Relaxed crystal structures

TmNiO3 (P21/c), relaxed in r2SCAN+U:
{"group": "P2_1/c", "cell": {"a": 5.102, "b": 5.485, "c": 8.92, "beta": 124.69}, "sites": [["Tm", "4e", 0.2271, 0.0784, 0.7494], ["Ni", "2a", 0, 0, 0], ["Ni", "2d", 0.5, 0, 0.5], ["O", "4e", 0.1439, 0.1872, 0.4467], ["O", "4e", 0.261, 0.703, 0.4431], ["O", "4e", 0.3675, 0.0359, 0.2565]]}

NiO(OH) (C2/c), relaxed in r2SCAN+U:
{"group": "C2/c", "cell": {"a": 11.431, "b": 5.911, "c": 5.013, "beta": 127.02}, "sites": [["Ni", "4e", 0, 0.1294, 0.25], ["Ni", "4e", 0, 0.6132, 0.25], ["O", "8f", 0.1091, 0.144, 0.0491], ["O", "8f", 0.1051, 0.6097, 0.0715], ["H", "8f", 0.2184, 0.1457, 0.1899]]}

Mg5Ni2O8 (P42/mmc), relaxed in r2SCAN+U:
{"group": "P4_2/mmc", "cell": {"a": 5.886, "c": 8.324}, "sites": [["Ni", "2a", 0, 0, 0], ["Ni", "2c", 0, 0.5, 0], ["Mg", "2b", 0.5, 0.5, 0], ["Mg", "8n", 0.2488, 0.2488, 0.25], ["O", "2e", 0, 0, 0.25], ["O", "2f", 0.5, 0.5, 0.25], ["O", "4i", 0, 0.5, 0.2277], ["O", "8q", 0.227, 0.2732, 0]]}

Mg5Ni2O8 (P-1), relaxed in r2SCAN+U:
{"group": "P-1", "cell": {"a": 5.044, "b": 5.804, "c": 5.911, "alpha": 60.75, "beta": 75.02, "gamma": 73.49}, "sites": [["Mg", "1a", 0, 0, 0], ["Mg", "1b", 0, 0, 0.5], ["Mg", "1c", 0, 0.5, 0], ["Mg", "2i", 0.4999, 0.7414, 0.2612], ["Ni", "2i", 0.4902, 0.2554, 0.248], ["O", "2i", 0.2533, 0.1283, 0.1291], ["O", "2i", 0.2659, 0.616, 0.1192], ["O", "2i", 0.268, 0.0848, 0.6479], ["O", "2i", 0.2752, 0.6364, 0.6357]]}
